Relaxed structures: P63/mmc VP(10-10) on Fm-3m Cu(100)

4 cells of VP(10-10) on 13 of Cu(100), with [2-423] along [015]; the film is strained by +3.9% and +2.5% in the plane and −3.1% along its normal. The learned potential PET-MAD placed the film on the substrate, for up to three pairs of terminations. DFT then relaxed up to 6 Å on each side of the interface, with the rest of the substrate held and the rest of the film rigid, and the same atoms of each slab alone.

The interface (91 Cu, 40 P and 40 V atoms), relaxed in r2SCAN+rVV10:
171
Lattice="-7.5718 -5.0479 0 5.0479 -7.5718 0 0 0 38.4" pbc="T T F"
Cu -2.524 -10.097 7.09
Cu 0 -10.097 7.09
Cu -5.048 -7.573 7.09
Cu -2.524 -7.573 7.09
Cu 0 -7.573 7.09
Cu 2.524 -7.573 7.09
Cu -5.048 -5.049 7.09
Cu -2.524 -5.049 7.09
Cu 0 -5.049 7.09
Cu 2.524 -5.049 7.09
Cu -2.524 -2.525 7.09
Cu 0 -2.525 7.09
Cu 0 -0.001 7.09
Cu -1.263 -11.359 8.808
Cu -3.787 -8.835 8.808
Cu -1.263 -8.835 8.808
Cu 1.261 -8.835 8.808
Cu -6.31 -6.311 8.808
Cu -3.787 -6.311 8.808
Cu -1.263 -6.311 8.808
Cu 1.261 -6.311 8.808
Cu 3.785 -6.311 8.808
Cu -3.787 -3.787 8.808
Cu -1.263 -3.787 8.808
Cu 1.261 -3.787 8.808
Cu -1.263 -1.263 8.808
Cu -2.523 -10.095 10.585
Cu 0.001 -10.095 10.585
Cu -5.047 -7.571 10.585
Cu -2.523 -7.571 10.585
Cu 0.001 -7.571 10.585
Cu 2.525 -7.571 10.585
Cu -7.571 -5.047 10.585
Cu -5.047 -5.047 10.585
Cu -2.523 -5.047 10.585
Cu 0.001 -5.047 10.585
Cu 2.525 -5.047 10.585
Cu -2.523 -2.523 10.585
Cu 0.001 -2.523 10.585
Cu -1.262 -11.358 12.339
Cu -3.786 -8.834 12.339
Cu -1.262 -8.834 12.339
Cu 1.262 -8.834 12.339
Cu -6.31 -6.31 12.339
Cu -3.786 -6.31 12.339
Cu -1.262 -6.31 12.339
Cu 1.262 -6.31 12.339
Cu 3.786 -6.31 12.339
Cu -3.786 -3.786 12.339
Cu -1.262 -3.786 12.339
Cu 1.262 -3.786 12.339
Cu -1.262 -1.262 12.339
Cu -2.532 -10.095 14.092
Cu 0.013 -10.08 14.095
Cu -5.057 -7.572 14.104
Cu -2.514 -7.571 14.104
Cu 0.017 -7.58 14.098
Cu 2.52 -7.583 14.128
Cu -2.498 -5.052 14.128
Cu -5.037 -5.049 14.092
Cu 0.001 -5.047 14.107
Cu 2.498 -5.042 14.127
Cu -2.519 -2.512 14.128
Cu -0.014 -2.515 14.1
Cu -0.01 -0.016 14.096
Cu -1.258 -11.357 15.82
Cu -1.268 -8.857 15.844
Cu -6.298 -6.287 15.847
Cu 3.79 -6.324 15.816
Cu -3.787 -3.769 15.82
Cu -3.81 -8.819 15.851
Cu 1.254 -8.798 15.941
Cu -1.174 -6.367 15.879
Cu -3.761 -6.322 15.851
Cu 1.234 -6.306 15.901
Cu -1.23 -3.788 15.901
Cu 1.178 -3.729 15.885
Cu -1.253 -1.297 15.937
Cu -2.34 -5.164 17.516
Cu 2.348 -4.936 17.521
Cu -2.622 -10.219 17.615
Cu -2.393 -7.689 17.621
Cu -5.168 -7.454 17.628
Cu -7.379 -5.117 17.645
Cu -4.944 -4.919 17.623
Cu -0.192 -10.016 17.653
Cu 2.671 -7.436 17.658
Cu -2.67 -2.661 17.665
Cu 0.055 -7.52 17.83
Cu -0.048 -2.561 17.822
Cu 0.005 -5.04 18.264
P -3.773 -7.569 19.343
P 3.381 -5.664 19.294
P -3.353 -4.426 19.295
P 2.545 -8.83 19.388
V -1.943 -6.269 20.027
V 1.974 -3.822 20.031
V 0.668 -10.048 20.136
V 4.416 -7.61 20.14
V 1.394 -6.866 20.05
V -1.361 -3.223 20.052
V -2.445 -9.379 20.165
V -5.094 -5.759 20.173
P -0.558 -8.098 20.79
P 0.016 -5.045 20.77
P 0.591 -1.991 20.794
P -1.244 -11.353 20.861
P -4.068 -9.153 21.827
P 2.877 -7.25 21.843
P -3.469 -5.983 21.828
P -2.843 -2.838 21.843
V -2.172 -7.87 22.647
V -5.365 -7.266 22.648
V 1.586 -5.349 22.63
V -1.551 -4.739 22.631
V -2.799 -11.041 22.673
V 0.954 -8.495 22.656
V -4.738 -4.095 22.674
V -0.919 -1.593 22.657
P -0.923 -9.759 23.493
P -0.295 -6.607 23.482
P -6.614 -5.376 23.494
P 0.329 -3.481 23.483
P 2.541 -8.831 24.406
P -3.769 -7.569 24.406
P 3.172 -5.676 24.406
P -3.138 -4.414 24.406
V 0.649 -10.09 25.259
V -2.506 -9.461 25.259
V 4.435 -7.568 25.259
V 1.28 -6.935 25.259
V -1.875 -6.306 25.259
V -5.03 -5.673 25.259
V 1.911 -3.78 25.259
V -1.244 -3.151 25.259
P -1.245 -11.353 26.112
P -0.614 -8.198 26.112
P 0.017 -5.043 26.112
P 0.648 -1.888 26.112
P -4.084 -9.146 27.03
P 2.857 -7.253 27.03
P -3.453 -5.991 27.03
P -2.822 -2.836 27.03
V -2.853 -11.033 27.866
V 0.995 -8.52 27.868
V -2.222 -7.878 27.866
V -5.315 -7.258 27.868
V 1.626 -5.366 27.868
V -1.591 -4.723 27.866
V -4.684 -4.104 27.868
V -0.96 -1.568 27.866
P -0.929 -9.777 28.635
P -0.298 -6.622 28.635
P -6.608 -5.36 28.635
P 0.333 -3.467 28.635
P 2.542 -8.829 29.795
P -3.767 -7.567 29.795
P 3.173 -5.674 29.795
P -3.137 -4.412 29.795
V 0.517 -10.065 30.37
V -2.373 -9.489 30.369
V 4.568 -7.596 30.369
V 1.148 -6.91 30.37
V -1.742 -6.334 30.369
V -5.162 -5.648 30.37
V 1.779 -3.755 30.37
V -1.111 -3.18 30.369
P -1.244 -11.353 31.368
P -0.613 -8.198 31.368
P 0.018 -5.043 31.368
P 0.649 -1.888 31.368

The strained slab of P63/mmc VP(10-10) alone (40 P and 40 V atoms), relaxed in r2SCAN+rVV10:
80
Lattice="-7.5718 -5.0479 0 5.0479 -7.5718 0 0 0 25.6" pbc="T T F"
P 2.547 -8.828 6.738
P -3.763 -7.566 6.738
P 3.178 -5.673 6.738
P -3.132 -4.411 6.738
V 0.751 -10.109 7.681
V -2.598 -9.439 7.681
V 4.343 -7.546 7.681
V 1.382 -6.954 7.681
V -1.967 -6.285 7.681
V -4.928 -5.692 7.681
V 2.013 -3.799 7.681
V -1.336 -3.129 7.681
P -1.239 -11.352 8.304
P -0.608 -8.197 8.304
P 0.023 -5.042 8.304
P 0.654 -1.887 8.304
P -4.078 -9.143 9.391
P 2.862 -7.25 9.391
P -3.447 -5.988 9.391
P -2.816 -2.833 9.391
V -2.789 -11.041 10.206
V 0.942 -8.506 10.206
V -2.158 -7.886 10.206
V -5.368 -7.244 10.206
V 1.573 -5.351 10.205
V -1.527 -4.731 10.206
V -4.737 -4.089 10.205
V -0.896 -1.577 10.206
P -0.923 -9.774 11.027
P -0.292 -6.619 11.027
P -6.602 -5.357 11.027
P 0.339 -3.464 11.027
P 2.546 -8.828 11.947
P -3.763 -7.566 11.947
P 3.178 -5.673 11.947
P -3.132 -4.411 11.947
V 0.654 -10.088 12.8
V -2.501 -9.459 12.8
V 4.44 -7.566 12.8
V 1.285 -6.933 12.8
V -1.87 -6.304 12.8
V -5.025 -5.671 12.8
V 1.916 -3.778 12.8
V -1.239 -3.149 12.8
P -1.24 -11.351 13.653
P -0.609 -8.196 13.653
P 0.022 -5.041 13.653
P 0.653 -1.886 13.653
P -4.078 -9.143 14.571
P 2.863 -7.251 14.571
P -3.447 -5.989 14.571
P -2.816 -2.834 14.571
V -2.847 -11.031 15.407
V 1.001 -8.518 15.409
V -2.216 -7.876 15.407
V -5.309 -7.256 15.409
V 1.632 -5.363 15.409
V -1.585 -4.721 15.407
V -4.678 -4.101 15.409
V -0.954 -1.566 15.407
P -0.923 -9.775 16.176
P -0.292 -6.62 16.176
P -6.602 -5.358 16.176
P 0.339 -3.465 16.176
P 2.548 -8.827 17.336
P -3.762 -7.565 17.336
P 3.179 -5.672 17.336
P -3.131 -4.41 17.336
V 0.523 -10.063 17.911
V -2.368 -9.487 17.911
V 4.573 -7.594 17.911
V 1.154 -6.908 17.911
V -1.737 -6.332 17.911
V -5.156 -5.646 17.911
V 1.784 -3.753 17.911
V -1.106 -3.177 17.911
P -1.239 -11.35 18.909
P -0.608 -8.195 18.909
P 0.023 -5.04 18.909
P 0.654 -1.885 18.909
